Relaxed surfaces of WO4F8KVCs4 (Pmm2)

Miller indices refer to the conventional cell with roughly a = 6.3 Å, b = 9.2 Å, c = 6.4 Å. A slab's termination, or an adsorbate's site, needn't be the most stable one. Unless it was free, the lattice is the bulk crystal's, which may come from another functional.

A (111) slab (12 Cs, 24 F, 3 K, 12 O, 3 V and 3 W atoms), relaxed in r2SCAN with the first 22 atoms held:
57
Lattice="9.0717 0 0 4.4575 10.1516 0 0 0 29.0564" pbc="T T F"
F 8.927 4.478 12.247
Cs 6.802 9.057 12.2
F 4.536 1.199 12.752
K 4.459 6.088 13.126
F 7.039 6.1 13.103
O 10.82 6.099 13.105
V 9.176 6.009 13.285
O 9.079 0.842 13.468
F 8.927 7.758 13.885
Cs 6.704 3.098 14.099
Cs 2.345 3.019 14.254
F 4.476 8.411 14.305
O 9.003 5.273 14.759
W 8.913 0.07 15.014
F 6.309 10.131 15.195
O 11.645 10.134 15.189
F 4.478 4.935 15.435
F 9.091 1.724 16.035
Cs 6.704 7.107 16.101
F 4.469 2.452 16.305
Cs 11.417 7.031 16.258
F 4.536 9.325 16.809
F 4.053 6.641 8
O 6.11 7.835 9.018
K 8.947 8.254 9.021
F 11.538 8.009 9.306
V 4.509 7.704 9.394
O 4.433 3.071 9.489
Cs 11.096 5.056 10.038
F 4.447 0.371 10.21
Cs 6.867 4.95 10.206
F 4.39 9.365 10.157
O 4.474 6.686 10.681
W 4.292 2.148 10.948
O 2.575 2.129 11.207
F 6.294 2.098 11.183
F 8.935 6.956 11.317
Cs 11.112 9.233 12.031
F 4.499 3.75 12.077
O 6.37 4.082 17.144
K 9.074 4.073 17.095
F 2.6 4.079 17.163
V 4.726 3.99 17.319
O 9.076 9.015 17.799
F 4.492 5.741 17.966
Cs 2.367 1.039 18.088
Cs 6.859 0.96 18.324
F 8.974 6.371 18.264
O 4.561 3.258 18.793
F 10.943 7.783 19.241
W 8.936 8.089 19.273
F 9.003 3.014 19.352
O 7.209 8.014 19.457
Cs 2.226 4.905 19.989
Cs 6.908 4.912 20.113
F 9.294 9.529 20.449
F 9.169 6.788 20.806

A (110) slab (16 Cs, 32 F, 4 K, 16 O, 4 V and 4 W atoms), relaxed in r2SCAN with the first 34 atoms held:
76
Lattice="11.0871 0 0 0 12.9396 0 0 0 26.7982" pbc="T T F"
F 7.045 3.328 11.846
F 10.362 5.117 11.831
F 7.045 9.798 11.846
F 10.362 11.587 11.831
O 10.314 1.316 11.899
O 4.8 1.948 11.856
F 4.768 4.645 11.902
F 1.586 6.443 11.905
O 10.314 7.786 11.899
O 4.8 8.418 11.856
F 4.768 11.115 11.902
F 1.586 12.913 11.905
Cs 1.884 3.32 12.114
Cs 7.38 6.307 12.081
Cs 1.884 9.79 12.114
Cs 7.38 12.777 12.081
K 3.72 6.468 13.399
K 3.72 12.938 13.399
Cs 5.556 3.32 14.684
Cs 0.059 6.307 14.718
Cs 5.556 9.79 14.684
Cs 0.059 12.777 14.718
O 8.213 1.316 14.899
O 2.64 1.948 14.942
F 2.672 4.645 14.896
F 5.854 6.443 14.893
O 8.213 7.786 14.899
O 2.64 8.418 14.942
F 2.672 11.115 14.896
F 5.854 12.913 14.893
F 0.395 3.328 14.952
F 8.165 5.117 14.968
F 0.395 9.798 14.952
F 8.165 11.587 14.968
K 7.299 0.025 8.313
Cs 3.98 6.267 9.48
Cs 3.718 12.768 9.602
O 0.787 1.338 9.699
O 6.316 1.873 9.75
F 4.022 3.251 9.741
F 9.544 6.464 9.67
O 0.816 7.843 9.719
O 6.271 8.485 9.732
F 6.364 11.214 9.694
F 9.497 12.921 9.659
Cs 9.12 3.461 9.785
F 6.296 4.541 9.771
F 0.768 5.127 9.793
Cs 9.111 9.695 9.82
F 4.01 9.858 9.766
F 0.742 11.591 9.781
W 0.001 0.23 10.776
V 5.549 2.954 10.761
W 0.019 6.714 10.763
V 5.513 9.469 10.793
W 7.421 0.244 16.035
V 1.927 2.999 16.006
W 7.439 6.7 16.022
V 1.891 9.424 16.038
Cs 9.416 3.225 16.978
F 3.43 3.389 17.032
F 6.698 5.121 17.017
O 1.124 8.343 17.048
Cs 9.407 9.93 17.013
F 1.144 11.01 17.027
F 6.671 11.596 17.005
O 6.624 1.373 17.08
O 1.169 2.015 17.066
F 1.076 4.744 17.104
F 9.03 6.451 17.139
O 6.653 7.807 17.099
F 3.418 9.721 17.057
F 8.983 12.934 17.128
Cs 3.721 6.298 17.196
Cs 3.46 12.736 17.319
K 0.141 6.495 18.485

A (111) slab (12 Cs, 24 F, 3 K, 12 O, 3 V and 3 W atoms), relaxed in r2SCAN with the first 23 atoms held:
57
Lattice="9.0717 0 0 4.4575 10.1516 0 0 0 29.8434" pbc="T T F"
F 4.469 5.732 12.665
Cs 2.246 1.072 12.879
Cs 6.959 0.992 13.034
F 9.091 6.385 13.085
O 4.545 3.247 13.539
W 8.913 8.195 13.794
O 7.188 8.108 13.969
F 10.923 8.105 13.975
F 9.092 2.909 14.214
F 9.091 9.849 14.815
Cs 2.246 5.081 14.881
Cs 6.959 5.005 15.037
F 9.084 0.426 15.085
F 9.15 7.299 15.589
O 1.905 2.047 15.942
F 7.196 2.048 15.94
K 4.616 2.036 15.963
V 9.332 1.957 16.122
O 4.621 6.941 16.305
F 9.084 3.706 16.722
Cs 11.318 9.197 16.936
F 4.633 4.359 17.143
Cs 6.959 9.118 17.091
O 9.344 1.065 8.194
Cs 3.02 2.57 8.928
F 4.655 8.518 8.959
W 9.019 0.15 9.621
O 7.294 0.053 9.703
F 1.954 0.011 10.045
F 4.452 4.822 10.287
F 9.177 1.716 10.8
Cs 6.453 7.187 10.946
Cs 11.628 7.129 11.002
F 4.642 2.346 11.149
F 4.476 9.345 11.485
F 2.539 3.998 11.864
K 9.08 3.976 11.913
O 6.43 4.147 11.996
V 4.793 3.967 12.061
O 9.079 8.933 12.231
O 9.16 1.245 17.618
W 4.485 6.174 17.865
F 6.535 6.069 17.964
O 2.77 6.063 18.07
F 4.581 1.008 18.214
Cs 6.821 3.002 18.823
F 4.737 7.797 18.904
Cs 2.506 2.91 19.035
F 9.156 8.693 18.973
F 4.837 5.221 19.612
O 6.558 0.206 19.922
F 7.075 10.119 19.889
K 4.53 10.107 20.015
V 4.918 0.053 20.106
Cs 7.407 7.233 20.636
F 4.562 1.784 20.671
O 9.172 9.389 21.489

A (011) slab (16 Cs, 32 F, 4 K, 16 O, 4 V and 4 W atoms), relaxed in r2SCAN with the first 34 atoms held:
76
Lattice="11.151 0 0 0 12.718 0 0 0 26.919" pbc="T T F"
F 4.028 3.18 11.811
F 4.028 9.539 11.811
F 0.785 1.265 11.925
O 6.322 1.884 11.871
O 6.322 4.475 11.871
F 0.785 5.094 11.925
F 0.785 7.624 11.925
O 6.322 8.243 11.871
O 6.322 10.834 11.871
F 0.785 11.453 11.925
F 9.59 0 11.968
F 9.59 6.359 11.968
Cs 3.701 0 12.054
Cs 3.701 6.359 12.054
Cs 9.373 3.18 12.289
Cs 9.373 9.539 12.289
K 7.454 0 13.459
K 7.454 6.359 13.459
Cs 11.105 0 14.723
Cs 11.105 6.359 14.723
F 8.511 1.827 14.944
Cs 5.721 3.18 14.892
F 8.511 4.532 14.944
F 8.511 8.186 14.944
Cs 5.721 9.539 14.892
F 8.511 10.891 14.944
F 5.346 0 14.991
O 2.99 1.349 15.021
F 10.768 3.18 14.953
O 2.99 5.01 15.021
F 5.346 6.359 14.991
O 2.99 7.708 15.021
F 10.768 9.539 14.953
O 2.99 11.369 15.021
K 3.776 0 8.279
Cs 6.974 6.359 9.346
Cs 7.285 0 9.584
F 1.595 0 9.689
F 4.71 1.701 9.708
F 7.026 3.128 9.688
F 4.77 4.401 9.733
F 1.566 6.359 9.731
F 4.77 8.317 9.733
F 7.026 9.59 9.688
F 4.71 11.017 9.708
O 10.363 1.352 9.759
Cs 2.039 3.289 9.803
O 10.341 5 9.755
O 10.341 7.718 9.755
Cs 2.039 9.429 9.803
O 10.363 11.366 9.759
W 11.024 0 10.618
W 11.002 6.359 10.602
V 5.735 3.191 11.012
V 5.735 9.527 11.012
W 3.635 0 15.925
W 3.625 6.359 15.921
V 9.45 3.194 16.302
V 9.45 9.524 16.302
O 10.063 1.915 17.107
Cs 1.839 3.067 17.113
F 7.754 3.212 17.081
O 10.088 4.506 17.13
O 10.088 8.212 17.13
F 7.754 9.506 17.081
Cs 1.839 9.651 17.113
O 10.063 10.803 17.107
F 2.24 0 17.248
F 4.584 1.286 17.151
F 4.542 5.086 17.18
F 2.172 6.359 17.245
Cs 7.437 6.359 17.227
F 4.542 7.632 17.18
F 4.584 11.432 17.151
Cs 7.596 0 17.324
K 11.08 6.359 18.522

A (121) slab (16 Cs, 32 F, 4 K, 16 O, 4 V and 4 W atoms), relaxed in r2SCAN with the first 30 atoms held:
76
Lattice="9.0717 0 0 -0.1567 12.8358 0 0 0 28.7701" pbc="T T F"
Cs 6.704 0.017 12.718
W 4.299 3.315 12.671
O 2.574 3.177 12.809
F 6.309 3.172 12.814
Cs 2.089 6.477 12.76
F 2.425 9.64 12.764
O 6.205 9.638 12.765
K 8.916 9.622 12.782
Cs 2.188 12.731 12.842
Cs 6.802 6.353 12.882
V 4.561 9.496 12.908
F 4.313 10.966 14.03
F 4.536 1.897 14.09
O 4.389 8.332 14.073
F 4.476 4.561 14.162
F 8.927 5.167 14.648
F 8.935 7.798 14.608
F -0.138 11.453 14.635
O 0.007 1.332 14.657
W 8.913 0.11 15.88
Cs 2.089 9.648 15.927
Cs 6.704 3.272 15.969
O 1.748 6.433 15.974
K 4.459 6.417 15.991
F 7.039 6.435 15.973
F 1.695 12.803 16.023
O 7.031 12.808 16.018
Cs 2.345 3.148 16.091
V 0.104 6.291 16.117
Cs 6.802 9.526 16.051
F 8.943 5.131 8.223
O 8.932 7.938 8.324
F 8.818 11.595 8.405
F 8.956 1.373 8.607
W 8.749 6.603 9.41
O 7.028 6.521 9.622
Cs 6.71 9.828 9.606
K 4.339 12.776 9.583
Cs 1.829 3.274 9.696
F 1.674 6.461 9.7
Cs 2.124 9.587 9.728
O 1.704 12.82 9.739
F 6.963 0.036 9.805
Cs 7.02 3.079 9.79
V 0.053 12.722 9.818
F 8.93 5.166 10.895
F 8.936 7.803 10.989
O 8.871 11.545 10.984
F 9.053 1.291 11.103
F 4.471 1.83 11.407
O 4.459 4.524 11.434
F 4.308 8.384 11.431
F 4.323 10.997 11.364
O 9.007 5.134 17.302
F 8.928 7.755 17.253
F -0.082 11.561 17.343
F 0.015 1.354 17.393
F 4.523 1.965 17.723
F 4.496 4.59 17.75
F 4.393 8.179 17.815
O 4.37 10.846 17.945
Cs 2.523 0.082 18.971
F 2.54 3.178 19.054
O 6.43 3.175 19.091
Cs 6.681 6.426 19.079
F 6.284 9.468 19.129
Cs 6.447 12.715 19.074
K 0.005 3.275 19.156
Cs 2.409 6.217 19.228
W 4.252 9.612 19.187
V 4.773 3.078 19.254
O 2.53 9.436 19.311
O 4.563 1.851 20.298
F 4.513 4.541 20.34
F 4.564 8.044 20.377
F 4.505 10.799 20.644
